Relaxed surfaces of FeNi3Ge4 (Pm)

Miller indices refer to the conventional cell with roughly a = 5.3 Å, b = 3.3 Å, c = 5.8 Å, beta = 89.9°. A slab's termination, or an adsorbate's site, needn't be the most stable one. Unless it was free, the lattice is the bulk crystal's, which may come from another functional.

A (011) slab (8 Fe, 32 Ge and 24 Ni atoms), relaxed in PBEsol with the first 24 atoms held:
64
Lattice="5.3979 0 0 0.0058 13.504 0 0 0 24.5954" pbc="T T F"
Ni 0.02 0.209 10.705
Ni 2.668 3.583 10.705
Ni 0.023 6.961 10.705
Ni 2.671 10.335 10.705
Ni 2.728 0.807 11.036
Fe 5.375 4.189 11.039
Ni 2.731 7.559 11.036
Fe 5.378 10.941 11.039
Ge 1.019 2.208 11.81
Ge 1.657 5.573 11.804
Ge 1.022 8.96 11.81
Ge 1.66 12.325 11.804
Ge 4.394 0.638 12.808
Ge 3.76 3.975 12.786
Ge 4.397 7.39 12.808
Ge 3.763 10.727 12.786
Ni 2.668 2.005 13.562
Ni 0.023 5.382 13.563
Ni 2.671 8.757 13.562
Ni 0.026 12.134 13.563
Fe 5.375 2.61 13.897
Ni 2.731 5.981 13.894
Fe 5.378 9.362 13.897
Ni 2.734 12.733 13.894
Ge 3.7 0.343 7.204
Ge 4.411 3.771 7.247
Ge 3.703 7.095 7.204
Ge 4.414 10.523 7.247
Ni 5.37 1.723 7.956
Ni 2.669 5.112 7.981
Ni 5.373 8.475 7.956
Ni 2.672 11.864 7.981
Ni 2.774 2.352 8.178
Fe 5.309 5.717 8.208
Ni 2.777 9.104 8.178
Fe 5.311 12.469 8.208
Ge 1.63 0.375 8.869
Ge 1.038 3.734 8.893
Ge 1.633 7.127 8.869
Ge 1.041 10.485 8.893
Ge 4.373 2.215 9.998
Ge 3.757 5.572 9.978
Ge 4.376 8.967 9.998
Ge 3.76 12.324 9.978
Ge 1.037 0.624 14.645
Ge 1.658 3.989 14.613
Ge 1.04 7.376 14.645
Ge 1.661 10.741 14.613
Ge 3.766 2.428 15.721
Ge 4.38 5.801 15.742
Ge 3.769 9.18 15.721
Ge 4.383 12.553 15.742
Ni 2.665 0.441 16.409
Ni 0.086 3.815 16.404
Ni 2.668 7.193 16.409
Ni 0.089 10.567 16.404
Ni 2.689 4.44 16.647
Ni 2.692 11.192 16.647
Fe 0.016 1.065 16.67
Fe 0.019 7.817 16.67
Ge 1.705 2.425 17.396
Ge 1 5.844 17.398
Ge 1.708 9.177 17.396
Ge 1.003 12.596 17.398

A (10-1) slab (6 Fe, 24 Ge and 18 Ni atoms), relaxed in PBEsol with the first 20 atoms held:
48
Lattice="3.2649 0 0 0 16.0122 0 0 0 25.2021" pbc="T T F"
Ge 0 3.172 10.163
Ge 0 11.178 10.163
Ge 1.632 1.15 11.055
Ge 1.632 9.156 11.055
Ge 1.632 5.817 11.716
Ge 1.632 13.823 11.716
Ni 0 7.549 11.821
Ni 0 15.555 11.821
Ni 1.632 3.509 11.858
Ni 1.632 11.515 11.858
Ni 1.632 1.178 13.396
Fe 0 5.212 13.352
Ni 1.632 9.184 13.396
Fe 0 13.218 13.352
Ge 0 2.912 13.525
Ge 0 10.918 13.525
Ge 0 7.537 14.147
Ge 0 15.543 14.147
Ge 1.632 5.515 15.039
Ge 1.632 13.521 15.039
Ge 1.632 5.041 7.133
Ge 1.632 13.048 7.133
Ge 1.632 1.622 7.756
Ge 1.632 9.628 7.756
Ni 0 3.353 7.869
Ni 0 11.359 7.869
Ni 1.632 7.259 7.984
Ni 1.632 15.265 7.984
Fe 0 0.869 9.325
Fe 0 8.876 9.325
Ni 1.632 4.819 9.494
Ge 0 6.56 9.495
Ni 1.632 12.825 9.494
Ge 0 14.566 9.495
Ge 1.632 2.163 15.724
Ge 1.632 10.169 15.724
Ni 0 3.888 15.75
Ni 0 11.894 15.75
Ni 1.632 7.839 15.909
Ni 1.632 15.846 15.909
Fe 0 1.491 17.301
Ni 1.632 5.435 17.328
Fe 0 9.497 17.301
Ni 1.632 13.441 17.328
Ge 0 7.155 17.61
Ge 0 15.161 17.61
Ge 0 3.77 18.107
Ge 0 11.776 18.107

A (111) slab (10 Fe, 40 Ge and 30 Ni atoms), relaxed in PBEsol with the first 24 atoms held:
80
Lattice="6.3085 0 0 -2.924 13.0729 0 0 0 26.496" pbc="T T F"
Ge 1.418 5.391 11.058
Ge 3.11 11.927 11.058
Ni -0.825 5.773 11.848
Ni 0.867 12.31 11.848
Fe 4.599 3.139 12.122
Fe -0.017 9.676 12.122
Ge 2.372 3.493 12.91
Ge 4.064 10.03 12.91
Ni 0.593 1.918 13.086
Ni 2.286 8.455 13.086
Ge 2.07 0.125 13.226
Ge 3.762 6.662 13.226
Ge 4.646 1.081 13.291
Ge 0.029 7.617 13.291
Ni 1.492 5.793 13.407
Ni 3.184 12.329 13.407
Ge -0.272 4.197 13.583
Ge 1.42 10.734 13.583
Ni 3.794 4.58 14.374
Ni -0.822 11.116 14.374
Fe 2.909 1.946 14.648
Fe -1.707 8.482 14.648
Ge 0.682 2.3 15.436
Ge 2.375 8.836 15.436
Fe 1.37 5.249 7.713
Fe 3.062 11.785 7.713
Ge -0.875 5.837 7.759
Ge 0.817 12.374 7.759
Ge 1.648 3.019 8.048
Ge 3.34 9.556 8.048
Ge 5.373 2.468 8.156
Ni 3.765 4.164 8.221
Ge 0.757 9.004 8.156
Ni -0.851 10.701 8.221
Ge 1.372 0.098 8.477
Ni 3.242 1.505 8.457
Ge 3.064 6.634 8.477
Ni -1.374 8.041 8.457
Ni 5.403 0.401 9.347
Ni 0.787 6.938 9.347
Fe 0.024 4.312 9.469
Fe 1.717 10.848 9.469
Ge 4.063 4.725 10.407
Ge -0.553 11.261 10.407
Ni 2.28 3.145 10.501
Ni 3.972 9.682 10.501
Ge 3.744 1.339 10.748
Ge -0.873 7.875 10.748
Ge 0.03 2.284 10.75
Ge 1.722 8.82 10.75
Ni 1.488 0.46 10.887
Ni 3.18 6.997 10.887
Ni 5.214 0.726 15.637
Ni 0.598 7.262 15.637
Ge 2.072 5.458 15.778
Ge 4.66 6.408 15.786
Ge -2.544 11.994 15.778
Ge 0.044 12.945 15.786
Ni -0.185 4.583 15.944
Ni 1.507 11.119 15.944
Ge 4.348 2.989 16.096
Ge -0.268 9.526 16.096
Ni 2.081 3.378 16.965
Ni 3.773 9.914 16.965
Fe 1.262 0.781 17.162
Fe 2.955 7.317 17.162
Ge 5.346 1.006 18.067
Ni -1.133 6.132 18.055
Ge 0.729 7.542 18.067
Ni 0.559 12.668 18.055
Ni 4.57 3.463 18.325
Ge 3.008 5.23 18.33
Ni -0.047 10 18.325
Ge -1.608 11.767 18.33
Ge 0.41 4.529 18.387
Ge 2.102 11.066 18.387
Ge 2.858 1.806 18.651
Ge -1.758 8.343 18.651
Ni 0.621 2.371 18.921
Ni 2.313 8.907 18.921

A (11-1) slab (10 Fe, 40 Ge and 30 Ni atoms), relaxed in PBEsol with the first 24 atoms held:
80
Lattice="6.3085 0 0 2.9339 13.0755 0 0 0 26.5029" pbc="T T F"
Ge 2.07 4.456 11.07
Ge 6.691 10.994 11.07
Ni 6.108 4.044 11.856
Ni 4.421 10.582 11.856
Ni 0.591 0.142 12.121
Ni 5.212 6.68 12.121
Ge 2.956 6.307 12.898
Ge 7.577 12.845 12.898
Fe 2.907 1.367 13.091
Fe 7.528 7.905 13.091
Ge 4.344 3.168 13.201
Ge 2.657 9.706 13.201
Ge 0.68 2.2 13.318
Ge 5.301 8.738 13.318
Ni 2.102 4.022 13.408
Ni 6.723 10.559 13.408
Ge 6.689 5.651 13.596
Ge 5.001 12.189 13.596
Ni 4.418 5.239 14.382
Ni 2.731 11.777 14.382
Ni 5.21 1.337 14.646
Ni 3.522 7.874 14.646
Ge 2.953 0.963 15.424
Ge 7.575 7.501 15.424
Ni 2.119 4.524 7.684
Ni 6.74 11.062 7.684
Ge 6.186 3.983 7.822
Ge 4.499 10.52 7.822
Ge 3.965 0.199 8.075
Ge 1.438 0.765 8.097
Ge 2.277 6.737 8.075
Ge 6.06 7.303 8.097
Fe 4.407 5.609 8.17
Fe 9.028 12.147 8.17
Ni 5.609 1.73 8.41
Ni 3.921 8.268 8.41
Ge 3.753 3.172 8.47
Ge 8.374 9.71 8.47
Ni 1.469 2.846 9.366
Ni 6.09 9.384 9.366
Ni 6.916 5.494 9.576
Ni 5.229 12.032 9.576
Ge 4.657 5.099 10.396
Ge 2.97 11.636 10.396
Fe 4.589 0.168 10.518
Fe 2.901 6.706 10.518
Ge 6.039 1.969 10.701
Ge 4.352 8.507 10.701
Ge 2.36 1.002 10.765
Ge 6.982 7.539 10.765
Ni 3.792 2.827 10.883
Ni 2.104 9.364 10.883
Fe 1.192 2.558 15.65
Ge 2.647 4.363 15.739
Fe 5.814 9.096 15.65
Ge 7.269 10.901 15.739
Ge 5.292 3.426 15.786
Ge 3.605 9.964 15.786
Ni 6.734 5.238 15.978
Ni 5.047 11.775 15.978
Ge 0.375 0.318 16.109
Ge 4.996 6.856 16.109
Ni 2.732 6.415 16.936
Ni 7.353 12.953 16.936
Ni 3.558 2.53 17.111
Ni 8.18 9.068 17.111
Fe 5.806 3.643 18.021
Fe 4.119 10.18 18.021
Ge 1.326 2.195 18.054
Ge 5.948 8.733 18.054
Ni 5.243 6.306 18.315
Ni 3.556 12.844 18.315
Ge 3.678 4.58 18.371
Ge 7.394 5.196 18.409
Ge 8.299 11.118 18.371
Ge 5.707 11.733 18.409
Ge 5.177 1.472 18.642
Ge 3.49 8.009 18.642
Ni 2.969 0.856 18.843
Ni 7.591 7.393 18.843
